Relaxed structures from a DFT study of these cases:
- a 2-atom Mo cluster on α-cristobalite SiO2(101) with 4.9 Si-CH3 per nm²
- a single Mo adatom on α-cristobalite SiO2(101) with 4.9 Si-CH3 per nm²
- a 3-atom Mo cluster on α-cristobalite SiO2(101) with 4.9 Si-CH3 per nm²
- a 4-atom Mo cluster on α-cristobalite SiO2(101) with 4.9 Si-CH3 per nm²
- a 5-atom Mo cluster on α-cristobalite SiO2(101) with 4.9 Si-CH3 per nm²
- a 6-atom Mo cluster on α-cristobalite SiO2(101) with 4.9 Si-CH3 per nm²

They can include metastable forms and reference structures, such as a clean host or a free molecule. Learned potentials proposed many of the starting structures, and made any amorphous part.

A slab (C8H32Mo3O56Si32, net moment 2 μB), relaxed in r2SCAN+rVV10 with the first 40 atoms held:
131
Lattice="12.8567 0 0 -2.0524 12.6918 0 0 0 27.8" pbc="T T F"
H 7.08 2.814 2
H 3.353 5.987 2
H -0.375 9.16 2
H 8.755 12.333 2
H 1.73 0.184 2.474
H 10.859 3.357 2.474
H 7.132 6.53 2.474
H 3.405 9.703 2.474
O 5.86 1.102 3.332
O 2.133 4.275 3.332
O 11.262 7.448 3.332
O 7.535 10.621 3.332
Si 6.589 2.542 3.355
Si 2.862 5.715 3.355
Si -0.866 8.888 3.355
Si 8.264 12.061 3.355
Si 2.254 0.294 3.843
O 9.266 0.518 3.774
Si 11.383 3.467 3.843
O 5.539 3.691 3.774
Si 7.656 6.64 3.843
O 1.812 6.864 3.774
Si 3.929 9.813 3.843
O 10.942 10.037 3.774
O 0 2.816 3.898
O 9.129 5.989 3.898
O 5.402 9.162 3.898
O 1.675 12.335 3.898
Si 5.232 0.017 4.345
O 2.383 1.84 4.29
Si 1.505 3.19 4.345
O 11.512 5.013 4.29
Si 10.634 6.363 4.345
O 7.785 8.186 4.29
Si 6.907 9.536 4.345
O 4.058 11.359 4.29
O 7.806 2.577 4.414
O 4.078 5.75 4.414
O 0.351 8.923 4.414
O 9.48 12.096 4.414
Si 9.102 1.72 4.84
Si 5.375 4.893 4.843
Si 1.648 8.065 4.839
Si 10.778 11.239 4.848
O 10.407 2.673 4.865
O 6.681 5.846 4.865
O 2.953 9.018 4.865
O -0.774 12.19 4.866
O 5.281 0.638 5.839
O 1.542 3.827 5.834
O 10.697 6.968 5.841
O 6.939 10.156 5.84
O 8.884 1.117 6.315
O 5.159 4.302 6.325
O 1.427 7.458 6.313
O 10.587 10.655 6.348
Si 4.729 0.384 7.334
O 0.234 2.142 7.325
Si 0.999 3.564 7.331
Si 10.146 6.726 7.334
Si 6.385 9.905 7.333
O 1.901 11.659 7.343
O 9.346 5.331 7.394
O 5.638 8.478 7.377
O 3.707 1.562 7.741
O 9.138 7.944 7.683
O 10.989 0.612 7.827
Si 9.528 1.295 7.784
O 7.258 3.777 7.837
Si 5.796 4.461 7.8
O -0.025 4.736 7.768
O 3.537 6.939 7.822
Si 2.079 7.63 7.779
Si -1.629 10.852 7.818
O 5.372 11.08 7.759
O -0.184 10.151 7.922
O 9.689 2.855 8.183
O 5.96 6.017 8.222
O 2.248 9.19 8.168
O -1.506 12.399 8.242
Si 12.47 1.043 8.345
O 5.927 0.399 8.425
O 2.206 3.58 8.409
Si 8.747 4.168 8.357
O 11.337 6.765 8.428
Si 5.02 7.338 8.355
O 7.609 9.939 8.4
Si 1.344 10.526 8.361
O 8.545 0.57 8.834
O 4.817 3.724 8.847
O 1.099 6.914 8.839
Si 8.916 9.082 8.802
Si 3.525 2.737 8.853
Si -0.189 5.926 8.866
O 10.222 10.092 8.88
Si 5.209 12.269 8.862
C 12.376 1.674 10.069
C 8.68 4.683 10.126
C 4.93 7.904 10.108
C 1.412 11.077 10.117
H 11.568 2.402 10.152
H 4.08 8.578 10.229
H 7.838 5.358 10.286
H 2.3 11.67 10.338
H 0.443 2.137 10.418
H 5.823 8.44 10.434
H 0.525 11.674 10.363
H 9.587 5.191 10.456
H 7.951 7.648 10.544
C 8.778 8.359 10.494
H 2.549 1.333 10.645
C 3.347 2.073 10.559
C -0.347 5.319 10.594
C 5.092 11.625 10.58
H 12.152 0.824 10.73
H 11.701 4.602 10.724
H 4.349 10.837 10.694
H 8.53 3.809 10.764
H 4.778 7.053 10.777
H 9.684 7.8 10.761
H 1.403 10.203 10.776
H 4.279 1.594 10.866
H 0.582 4.833 10.899
H 6.064 11.222 10.877
H 3.139 2.876 11.269
H -0.52 6.16 11.271
H 8.577 9.109 11.284
Mo 10.568 10.343 11.25
H 4.846 12.43 11.277
Mo -0.611 11.055 12.897
Mo 10.354 11.925 12.864

A slab (C8H32Mo3O56Si32, net moment 2 μB), relaxed in r2SCAN+rVV10 with the first 40 atoms held:
131
Lattice="12.8567 0 0 -2.0524 12.6918 0 0 0 27.8" pbc="T T F"
H 7.08 2.814 2
H 3.353 5.987 2
H -0.375 9.16 2
H 8.755 12.333 2
H 1.73 0.184 2.474
H 10.859 3.357 2.474
H 7.132 6.53 2.474
H 3.405 9.703 2.474
O 5.86 1.102 3.332
O 2.133 4.275 3.332
O 11.262 7.448 3.332
O 7.535 10.621 3.332
Si 6.589 2.542 3.355
Si 2.862 5.715 3.355
Si -0.866 8.888 3.355
Si 8.264 12.061 3.355
Si 2.254 0.294 3.843
O 9.266 0.518 3.774
Si 11.383 3.467 3.843
O 5.539 3.691 3.774
Si 7.656 6.64 3.843
O 1.812 6.864 3.774
Si 3.929 9.813 3.843
O 10.942 10.037 3.774
O 0 2.816 3.898
O 9.129 5.989 3.898
O 5.402 9.162 3.898
O 1.675 12.335 3.898
Si 5.232 0.017 4.345
O 2.383 1.84 4.29
Si 1.505 3.19 4.345
O 11.512 5.013 4.29
Si 10.634 6.363 4.345
O 7.785 8.186 4.29
Si 6.907 9.536 4.345
O 4.058 11.359 4.29
O 7.806 2.577 4.414
O 4.078 5.75 4.414
O 0.351 8.923 4.414
O 9.48 12.096 4.414
Si 9.102 1.72 4.844
Si 5.377 4.893 4.843
Si 1.648 8.067 4.844
Si 10.777 11.238 4.844
O 10.408 2.672 4.865
O 6.681 5.848 4.865
O 2.957 9.014 4.866
O -0.776 12.191 4.867
O 5.278 0.682 5.82
O 1.558 3.782 5.842
O 10.689 6.981 5.84
O 6.935 10.16 5.834
O 8.889 1.13 6.327
O 5.175 4.307 6.329
O 1.427 7.495 6.34
O 10.576 10.633 6.332
Si 4.747 0.378 7.314
Si 1.022 3.576 7.348
Si 10.174 6.732 7.346
Si 6.446 9.922 7.35
O 1.989 11.617 7.261
O 9.437 5.306 7.421
O 0.225 2.179 7.465
O 5.751 8.473 7.462
O 0.036 4.811 7.677
O 9.139 7.907 7.745
O 11 0.6 7.822
Si 9.539 1.286 7.798
O 3.691 1.509 7.787
O 7.304 3.796 7.818
Si 5.828 4.449 7.798
O 3.582 6.989 7.782
Si 2.115 7.655 7.79
O -0.128 10.167 7.83
Si -1.597 10.822 7.781
O 5.399 11.065 7.78
O 9.709 2.837 8.229
O -1.494 12.37 8.2
O 5.964 5.997 8.255
O 2.258 9.197 8.253
O 7.721 10.028 8.35
Si 1.372 10.568 8.345
O 5.966 0.421 8.38
Si 12.472 0.995 8.39
O 2.251 3.606 8.4
Si 8.785 4.166 8.379
O 11.405 6.816 8.412
Si 5.055 7.336 8.385
O 4.869 3.671 8.832
Si 8.957 9.102 8.824
O 8.57 0.546 8.852
Si 3.546 2.728 8.859
Si -0.158 5.913 8.859
O 1.184 6.869 8.882
O 10.344 9.996 8.868
Si 5.215 12.268 8.863
C 1.41 11.358 10.007
C 8.695 4.709 10.138
C 4.879 7.857 10.147
H 2.201 12.107 10.074
C 12.379 1.41 10.183
H 4.082 8.601 10.235
H 0.456 11.856 10.192
H 11.717 4.234 10.302
H 7.852 5.39 10.273
H 11.491 2.007 10.399
C -0.381 5.009 10.446
H 0.391 1.963 10.539
H 9.597 5.224 10.475
H 7.888 7.693 10.486
C 8.67 8.455 10.521
C 3.344 2.165 10.598
H 5.782 8.298 10.569
Mo -1.155 8.764 10.597
C 5.014 11.632 10.575
H 2.544 1.436 10.72
H 0.552 4.504 10.71
H 4.186 10.93 10.667
H 12.308 0.486 10.762
H 8.533 3.85 10.793
H 4.605 6.999 10.767
H 1.539 10.627 10.814
H 5.928 11.122 10.889
H 4.268 1.709 10.958
H 9.542 7.966 11.002
H 3.127 3.022 11.239
Mo 1.045 7.942 11.23
H 8.356 9.249 11.201
H -0.679 5.647 11.282
H 4.838 12.452 11.275
Mo -0.318 8.858 12.625

A slab (C8H32Mo3O56Si32, net moment 2 μB), relaxed in r2SCAN+rVV10 with the first 40 atoms held:
131
Lattice="12.8567 0 0 -2.0524 12.6918 0 0 0 27.8" pbc="T T F"
H 7.08 2.814 2
H 3.353 5.987 2
H -0.375 9.16 2
H 8.755 12.333 2
H 1.73 0.184 2.474
H 10.859 3.357 2.474
H 7.132 6.53 2.474
H 3.405 9.703 2.474
O 5.86 1.102 3.332
O 2.133 4.275 3.332
O 11.262 7.448 3.332
O 7.535 10.621 3.332
Si 6.589 2.542 3.355
Si 2.862 5.715 3.355
Si -0.866 8.888 3.355
Si 8.264 12.061 3.355
Si 2.254 0.294 3.843
O 9.266 0.518 3.774
Si 11.383 3.467 3.843
O 5.539 3.691 3.774
Si 7.656 6.64 3.843
O 1.812 6.864 3.774
Si 3.929 9.813 3.843
O 10.942 10.037 3.774
O 0 2.816 3.898
O 9.129 5.989 3.898
O 5.402 9.162 3.898
O 1.675 12.335 3.898
Si 5.232 0.017 4.345
O 2.383 1.84 4.29
Si 1.505 3.19 4.345
O 11.512 5.013 4.29
Si 10.634 6.363 4.345
O 7.785 8.186 4.29
Si 6.907 9.536 4.345
O 4.058 11.359 4.29
O 7.806 2.577 4.414
O 4.078 5.75 4.414
O 0.351 8.923 4.414
O 9.48 12.096 4.414
Si 9.102 1.719 4.845
Si 5.376 4.892 4.839
Si 1.649 8.07 4.843
Si 10.776 11.239 4.839
O 10.408 2.672 4.865
O 6.68 5.845 4.865
O 2.957 9.017 4.868
O -0.774 12.19 4.865
O 5.266 0.652 5.836
O 1.572 3.794 5.839
O 10.676 6.981 5.84
O 6.954 10.144 5.844
O 8.884 1.125 6.325
O 5.153 4.279 6.31
O 10.558 10.625 6.31
O 1.446 7.522 6.356
Si 4.757 0.334 7.334
Si 1.037 3.534 7.337
Si 10.148 6.707 7.341
Si 6.431 9.866 7.347
O 2.018 11.556 7.297
O 0.232 2.14 7.386
O 9.413 5.272 7.369
O 5.68 8.436 7.365
O 0.045 4.752 7.708
O 11 0.587 7.811
Si 9.535 1.265 7.797
O 3.685 1.442 7.822
O 7.291 3.759 7.785
Si 5.817 4.415 7.774
Si 2.088 7.639 7.824
O 9.121 7.868 7.781
O -0.17 10.134 7.793
Si -1.644 10.799 7.773
O 5.392 11.023 7.774
O 3.55 6.983 7.878
O 9.694 2.815 8.24
O 5.949 5.966 8.211
O -1.484 12.357 8.171
Si 12.484 0.979 8.346
Si 8.767 4.148 8.347
O 5.972 0.38 8.398
O 2.25 3.542 8.405
O 11.374 6.743 8.403
Si 5.072 7.322 8.376
O 2.154 9.156 8.425
O 7.643 9.9 8.42
Si 1.293 10.562 8.353
O 8.577 0.503 8.845
O 4.871 3.63 8.813
O 10.258 10.053 8.832
Si 3.554 2.684 8.872
Si -0.203 5.861 8.859
O 1.105 6.878 8.896
Si 8.967 9.069 8.87
Si 5.226 12.22 8.864
H 0.483 12.196 9.916
C 1.169 11.351 10.006
C 12.416 1.473 10.121
C 8.653 4.729 10.093
C 5.093 7.873 10.133
H 7.82 5.428 10.192
H 11.525 2.072 10.315
H 0.426 2.057 10.432
H 9.556 5.237 10.433
H 4.191 8.441 10.391
H 5.957 8.502 10.356
H 2.127 11.72 10.375
H 11.659 4.345 10.487
C -0.415 5.106 10.514
C 3.384 2.166 10.629
C 8.84 8.447 10.595
C 5.024 11.582 10.576
H 8.061 7.696 10.725
H 4.228 10.839 10.658
H 12.363 0.582 10.752
H 2.53 1.518 10.818
H 8.464 3.887 10.763
H 0.516 4.631 10.831
H 5.117 7.009 10.801
H 0.759 10.669 10.772
H 9.797 8 10.883
Mo 1.312 8.195 10.859
H 5.953 11.111 10.908
H 4.283 1.639 10.953
H 3.278 3.058 11.252
H -0.668 5.858 11.268
H 8.641 9.27 11.286
H 4.8 12.396 11.27
Mo 0.001 8.561 12.882
Mo 1.928 7.79 13.019

A slab (C8H32Mo3O56Si32, net moment 2 μB), relaxed in r2SCAN+rVV10 with the first 40 atoms held:
131
Lattice="12.8567 0 0 -2.0524 12.6918 0 0 0 27.8" pbc="T T F"
H 7.08 2.814 2
H 3.353 5.987 2
H -0.375 9.16 2
H 8.755 12.333 2
H 1.73 0.184 2.474
H 10.859 3.357 2.474
H 7.132 6.53 2.474
H 3.405 9.703 2.474
O 5.86 1.102 3.332
O 2.133 4.275 3.332
O 11.262 7.448 3.332
O 7.535 10.621 3.332
Si 6.589 2.542 3.355
Si 2.862 5.715 3.355
Si -0.866 8.888 3.355
Si 8.264 12.061 3.355
Si 2.254 0.294 3.843
O 9.266 0.518 3.774
Si 11.383 3.467 3.843
O 5.539 3.691 3.774
Si 7.656 6.64 3.843
O 1.812 6.864 3.774
Si 3.929 9.813 3.843
O 10.942 10.037 3.774
O 0 2.816 3.898
O 9.129 5.989 3.898
O 5.402 9.162 3.898
O 1.675 12.335 3.898
Si 5.232 0.017 4.345
O 2.383 1.84 4.29
Si 1.505 3.19 4.345
O 11.512 5.013 4.29
Si 10.634 6.363 4.345
O 7.785 8.186 4.29
Si 6.907 9.536 4.345
O 4.058 11.359 4.29
O 7.806 2.577 4.414
O 4.078 5.75 4.414
O 0.351 8.923 4.414
O 9.48 12.096 4.414
Si 5.374 4.892 4.842
Si 1.647 8.067 4.843
Si 10.778 11.237 4.841
Si 9.103 1.721 4.851
O 10.41 2.67 4.867
O 6.679 5.844 4.867
O 2.955 9.018 4.864
O -0.775 12.192 4.865
O 5.269 0.644 5.839
O 1.525 3.804 5.837
O 10.683 7.042 5.816
O 6.995 10.114 5.843
O 5.16 4.289 6.325
O 1.433 7.481 6.327
O 10.558 10.632 6.316
O 8.901 1.174 6.365
O 9.425 5.303 7.241
Si 4.724 0.394 7.339
Si 1.005 3.57 7.346
Si 10.149 6.752 7.308
Si 6.444 9.931 7.341
O 0.242 2.148 7.43
O 1.912 11.665 7.364
O 5.599 8.566 7.476
O 5.503 11.212 7.612
O -0.022 4.746 7.749
Si 9.521 1.348 7.845
O 3.726 1.584 7.77
O 7.296 3.842 7.822
Si 5.82 4.498 7.78
O 3.538 6.968 7.833
Si 2.075 7.652 7.799
O 9.09 7.875 7.791
O -0.178 10.132 7.817
Si -1.646 10.8 7.783
O 10.967 0.651 7.935
O 5.967 6.057 8.166
O 2.239 9.206 8.222
O -1.517 12.357 8.191
O 9.666 2.896 8.308
Si 8.788 4.274 8.318
O 5.94 0.402 8.413
Si 12.495 1.001 8.407
O 2.251 3.647 8.373
O 11.354 6.778 8.386
Si 5.013 7.36 8.389
O 7.646 9.955 8.42
Si 1.303 10.532 8.355
Si -0.191 5.932 8.848
O 10.259 10.041 8.838
Si 5.204 12.24 8.821
O 8.484 0.662 8.928
Si 3.506 2.748 8.886
O 4.855 3.748 8.862
O 1.103 6.911 8.85
Si 8.949 9.088 8.873
C 8.812 5.087 9.978
H 7.907 5.686 10.092
H 9.672 5.756 10.059
C 1.226 11.114 10.101
C 12.516 1.493 10.177
C 4.938 7.744 10.191
H 0.467 11.894 10.194
H 4.314 10.504 10.256
H 11.866 2.352 10.355
H 4.029 8.296 10.437
C 5.03 11.317 10.395
H 2.173 11.528 10.449
H 0.668 1.751 10.507
H 5.788 8.329 10.542
C 3.462 2.298 10.634
C -0.389 5.283 10.557
C 8.763 8.533 10.616
Mo 7.609 2.24 10.675
H 11.619 4.605 10.65
H 5.992 10.881 10.676
H 12.158 0.669 10.799
H 8.849 4.405 10.838
H 4.919 6.807 10.758
H 7.938 7.839 10.768
H 0.948 10.293 10.766
H 3.463 1.237 10.878
H 0.511 4.737 10.852
H 9.678 8.048 10.961
H 2.651 2.789 11.189
Mo 5.283 3.358 11.203
H 4.699 11.959 11.213
H -0.53 6.1 11.268
H 8.594 9.406 11.251
Mo 6.707 2.028 12.537
H 5.231 3.439 12.963

A slab (C8H32Mo3O56Si32, net moment 2 μB), relaxed in PBEsol with the first 40 atoms held:
131
Lattice="12.8567 0 0 -2.0524 12.6918 0 0 0 27.8" pbc="T T F"
H 7.08 2.814 2
H 3.353 5.987 2
H -0.375 9.16 2
H 8.755 12.333 2
H 1.73 0.184 2.474
H 10.859 3.357 2.474
H 7.132 6.53 2.474
H 3.405 9.703 2.474
O 5.86 1.102 3.332
O 2.133 4.275 3.332
O 11.262 7.448 3.332
O 7.535 10.621 3.332
Si 6.589 2.542 3.355
Si 2.862 5.715 3.355
Si -0.866 8.888 3.355
Si 8.264 12.061 3.355
Si 2.254 0.294 3.843
O 9.266 0.518 3.774
Si 11.383 3.467 3.843
O 5.539 3.691 3.774
Si 7.656 6.64 3.843
O 1.812 6.864 3.774
Si 3.929 9.813 3.843
O 10.942 10.037 3.774
O 0 2.816 3.898
O 9.129 5.989 3.898
O 5.402 9.162 3.898
O 1.675 12.335 3.898
Si 5.232 0.017 4.345
O 2.383 1.84 4.29
Si 1.505 3.19 4.345
O 11.512 5.013 4.29
Si 10.634 6.363 4.345
O 7.785 8.186 4.29
Si 6.907 9.536 4.345
O 4.058 11.359 4.29
O 7.806 2.577 4.414
O 4.078 5.75 4.414
O 0.351 8.923 4.414
O 9.48 12.096 4.414
Si 9.107 1.719 4.853
O 10.415 2.675 4.882
Si 5.379 4.892 4.853
O 6.686 5.848 4.883
Si 1.652 8.065 4.853
O 2.959 9.022 4.882
Si 10.78 11.239 4.853
O -0.767 12.191 4.882
O 5.277 0.618 5.859
O 1.544 3.798 5.854
O 10.675 6.97 5.855
O 6.945 10.147 5.856
O 8.893 1.122 6.341
O 5.165 4.296 6.344
O 1.448 7.462 6.341
O 10.553 10.65 6.342
Si 4.753 0.354 7.371
O 0.282 2.086 7.402
Si 1.024 3.523 7.367
O 9.393 5.261 7.391
Si 10.149 6.691 7.363
O 5.673 8.434 7.382
Si 6.427 9.869 7.367
O 1.93 11.622 7.405
O 11.017 0.57 7.844
Si 9.554 1.265 7.815
O 3.717 1.523 7.799
O 7.288 3.736 7.847
Si 5.826 4.43 7.819
O -0.024 4.679 7.801
Si 2.087 7.609 7.825
O 9.107 7.855 7.795
O -0.184 10.087 7.826
Si -1.648 10.788 7.818
O 5.379 11.018 7.82
O 3.556 6.92 7.875
O 9.719 2.814 8.273
O 5.994 5.985 8.271
O 2.254 9.166 8.258
O -1.469 12.331 8.29
Si 12.499 0.973 8.402
O 2.243 3.577 8.441
Si 8.773 4.14 8.396
O 11.359 6.732 8.447
Si 5.053 7.309 8.373
Si 1.299 10.48 8.369
O 5.96 0.377 8.46
O 7.634 9.898 8.453
O 8.587 0.512 8.872
Si 3.554 2.718 8.899
O 4.862 3.689 8.886
Si -0.181 5.877 8.9
O 1.119 6.857 8.875
Si 8.956 9.046 8.9
O 10.253 10.03 8.88
Si 5.233 12.226 8.912
C 5.008 7.897 10.135
C 1.197 10.995 10.15
C 12.396 1.544 10.155
H 11.601 2.3 10.247
C 8.684 4.703 10.151
H 4.228 8.717 10.17
H 7.878 5.444 10.263
H 0.525 11.855 10.302
H 0.478 1.995 10.509
H 9.621 5.166 10.494
H 5.987 8.291 10.456
H 2.226 11.252 10.495
C 3.374 2.097 10.626
C -0.344 5.274 10.634
C 8.796 8.429 10.63
H 2.521 1.412 10.738
H 8.027 7.65 10.736
H 0.762 10.091 10.685
C 5.107 11.648 10.659
H 12.144 0.701 10.817
H 8.455 3.852 10.812
H 11.688 4.559 10.77
H 4.689 7.029 10.769
H 4.297 10.908 10.848
H 4.288 1.561 10.927
H 0.592 4.781 10.942
H 9.756 7.999 10.955
H 6.061 11.179 10.951
H 3.234 2.94 11.322
H -0.508 6.131 11.311
H 8.553 9.256 11.316
H 4.944 12.506 11.331
Mo 3.889 8.512 12.281
Mo 1.987 10.025 12.394
Mo 1.882 7.881 12.648

A slab (C8H32Mo3O56Si32, net moment 2 μB), relaxed in rev-vdW-DF2 with the first 40 atoms held:
131
Lattice="12.8567 0 0 -2.0524 12.6918 0 0 0 27.8" pbc="T T F"
H 7.08 2.814 2
H 3.353 5.987 2
H -0.375 9.16 2
H 8.755 12.333 2
H 1.73 0.184 2.474
H 10.859 3.357 2.474
H 7.132 6.53 2.474
H 3.405 9.703 2.474
O 5.86 1.102 3.332
O 2.133 4.275 3.332
O 11.262 7.448 3.332
O 7.535 10.621 3.332
Si 6.589 2.542 3.355
Si 2.862 5.715 3.355
Si -0.866 8.888 3.355
Si 8.264 12.061 3.355
Si 2.254 0.294 3.843
O 9.266 0.518 3.774
Si 11.383 3.467 3.843
O 5.539 3.691 3.774
Si 7.656 6.64 3.843
O 1.812 6.864 3.774
Si 3.929 9.813 3.843
O 10.942 10.037 3.774
O 0 2.816 3.898
O 9.129 5.989 3.898
O 5.402 9.162 3.898
O 1.675 12.335 3.898
Si 5.232 0.017 4.345
O 2.383 1.84 4.29
Si 1.505 3.19 4.345
O 11.512 5.013 4.29
Si 10.634 6.363 4.345
O 7.785 8.186 4.29
Si 6.907 9.536 4.345
O 4.058 11.359 4.29
O 7.806 2.577 4.414
O 4.078 5.75 4.414
O 0.351 8.923 4.414
O 9.48 12.096 4.414
Si 9.104 1.716 4.859
O 10.416 2.673 4.891
Si 5.376 4.888 4.858
O 6.687 5.848 4.892
Si 1.65 8.062 4.862
O 2.961 9.021 4.892
Si 10.777 11.236 4.857
O -0.765 12.19 4.892
O 5.277 0.635 5.856
O 1.553 3.808 5.854
O 10.677 6.983 5.854
O 6.952 10.159 5.855
O 8.882 1.101 6.342
O 5.151 4.271 6.341
O 1.439 7.451 6.349
O 10.539 10.625 6.34
Si 4.746 0.36 7.367
O 0.281 2.083 7.391
Si 1.018 3.528 7.362
O 9.393 5.257 7.38
Si 10.139 6.698 7.36
O 5.672 8.432 7.367
Si 6.421 9.876 7.363
O 1.948 11.608 7.388
O 11.025 0.537 7.822
Si 9.562 1.244 7.811
O 3.69 1.514 7.804
O 7.295 3.7 7.824
Si 5.833 4.405 7.809
O -0.044 4.682 7.786
Si 2.093 7.59 7.832
O 9.085 7.856 7.794
O -0.172 10.054 7.796
Si -1.637 10.762 7.807
O 5.361 11.023 7.811
O 3.563 6.892 7.866
O 6.017 5.968 8.241
O 9.743 2.8 8.255
O 2.27 9.15 8.272
O -1.443 12.315 8.259
Si 12.51 0.948 8.381
Si 8.781 4.119 8.377
Si 5.068 7.29 8.355
Si 1.307 10.467 8.354
O 5.955 0.399 8.461
O 2.229 3.584 8.453
O 11.347 6.745 8.454
O 7.622 9.908 8.464
O 8.594 0.503 8.882
Si 3.543 2.717 8.907
O 4.864 3.679 8.888
Si -0.195 5.874 8.898
O 1.12 6.842 8.888
Si 8.948 9.05 8.905
O 10.261 10.021 8.884
Si 5.224 12.231 8.91
C 12.392 1.493 10.148
C 8.665 4.672 10.142
C 5.021 7.861 10.128
C 1.147 11.015 10.126
H 4.231 8.65 10.194
H 0.471 11.875 10.23
H 11.573 2.218 10.261
H 7.837 5.387 10.255
H 0.457 1.965 10.515
H 9.583 5.157 10.501
H 5.983 8.276 10.458
H 2.139 11.28 10.538
C 3.379 2.098 10.642
C -0.378 5.228 10.621
C 8.801 8.424 10.64
H 11.683 4.476 10.705
H 4.74 6.98 10.75
H 8.044 7.637 10.749
H 0.686 10.143 10.665
C 5.08 11.632 10.654
H 12.168 0.627 10.79
H 2.543 1.397 10.766
H 8.455 3.808 10.791
H 4.269 10.899 10.814
H 4.305 1.583 10.94
H 0.566 4.763 10.947
H 9.769 8.007 10.958
H 6.027 11.155 10.952
H 3.226 2.941 11.334
H -0.607 6.053 11.316
H 8.552 9.246 11.328
H 4.91 12.481 11.334
Mo 3.772 8.372 12.403
Mo 1.862 9.882 12.513
Mo 1.75 7.717 12.691

A slab (C8H32Mo3O56Si32, net moment 2 μB), relaxed in PBEsol with the first 40 atoms held:
131
Lattice="12.8567 0 0 -2.0524 12.6918 0 0 0 27.8" pbc="T T F"
H 7.08 2.814 2
H 3.353 5.987 2
H -0.375 9.16 2
H 8.755 12.333 2
H 1.73 0.184 2.474
H 10.859 3.357 2.474
H 7.132 6.53 2.474
H 3.405 9.703 2.474
O 5.86 1.102 3.332
O 2.133 4.275 3.332
O 11.262 7.448 3.332
O 7.535 10.621 3.332
Si 6.589 2.542 3.355
Si 2.862 5.715 3.355
Si -0.866 8.888 3.355
Si 8.264 12.061 3.355
Si 2.254 0.294 3.843
O 9.266 0.518 3.774
Si 11.383 3.467 3.843
O 5.539 3.691 3.774
Si 7.656 6.64 3.843
O 1.812 6.864 3.774
Si 3.929 9.813 3.843
O 10.942 10.037 3.774
O 0 2.816 3.898
O 9.129 5.989 3.898
O 5.402 9.162 3.898
O 1.675 12.335 3.898
Si 5.232 0.017 4.345
O 2.383 1.84 4.29
Si 1.505 3.19 4.345
O 11.512 5.013 4.29
Si 10.634 6.363 4.345
O 7.785 8.186 4.29
Si 6.907 9.536 4.345
O 4.058 11.359 4.29
O 7.806 2.577 4.414
O 4.078 5.75 4.414
O 0.351 8.923 4.414
O 9.48 12.096 4.414
Si 9.105 1.72 4.857
O 10.415 2.674 4.881
Si 5.38 4.892 4.855
O 6.687 5.851 4.881
Si 1.651 8.066 4.856
O 2.963 9.016 4.883
Si 10.78 11.238 4.855
O -0.769 12.193 4.884
O 5.281 0.668 5.836
O 6.934 10.157 5.845
O 1.547 3.777 5.856
O 10.69 6.971 5.856
O 5.178 4.309 6.35
O 8.893 1.136 6.351
O 1.432 7.497 6.362
O 10.57 10.638 6.353
Si 4.753 0.372 7.342
O 1.988 11.61 7.308
Si 1.022 3.583 7.376
Si 10.184 6.724 7.373
Si 6.458 9.922 7.373
O 0.224 2.18 7.511
O 9.454 5.292 7.467
O 5.775 8.465 7.504
O 0.036 4.825 7.714
Si 9.545 1.285 7.83
O 3.692 1.512 7.802
O 7.315 3.78 7.847
Si 5.838 4.446 7.827
O 3.604 6.981 7.799
Si 2.134 7.655 7.814
O 9.135 7.897 7.773
O -0.122 10.148 7.836
Si -1.589 10.822 7.804
O 5.399 11.061 7.807
O 11.007 0.586 7.856
O 9.727 2.832 8.291
O 5.99 5.992 8.303
O 2.281 9.196 8.298
O -1.479 12.368 8.251
O 5.966 0.424 8.424
Si 12.474 0.994 8.444
O 2.261 3.621 8.427
Si 8.789 4.161 8.437
Si 5.069 7.332 8.434
O 7.742 10.048 8.369
Si 1.369 10.557 8.396
O 11.417 6.834 8.453
O 8.577 0.544 8.895
Si 3.551 2.726 8.89
O 4.881 3.67 8.874
Si -0.144 5.918 8.924
O 1.219 6.862 8.926
Si 8.959 9.095 8.863
O 10.362 9.981 8.904
Si 5.219 12.261 8.903
C 1.373 11.303 10.076
C 12.377 1.401 10.24
C 8.683 4.703 10.198
C 4.89 7.834 10.202
H 0.454 11.893 10.215
H 2.239 11.968 10.222
H 7.846 5.409 10.316
H 4.128 8.627 10.294
H 11.521 2.061 10.445
H 11.679 4.275 10.4
C -0.34 4.985 10.504
Mo -1.228 8.625 10.488
H 0.428 1.898 10.611
C 3.345 2.157 10.63
H 9.6 5.201 10.551
H 7.943 7.652 10.551
H 5.824 8.213 10.642
C 8.672 8.479 10.575
C 5.028 11.633 10.625
H 2.527 1.433 10.749
H 0.575 4.396 10.683
H 4.182 10.939 10.733
H 12.239 0.471 10.815
H 4.555 6.972 10.803
H 8.486 3.838 10.851
H 1.368 10.519 10.865
H 5.945 11.107 10.931
H 4.272 1.679 10.983
H 9.577 8.083 11.128
Mo 0.964 7.895 11.214
H 8.278 9.286 11.212
H 3.144 3.02 11.284
H 4.874 12.469 11.325
H -0.523 5.636 11.379
Mo -0.497 8.728 12.539
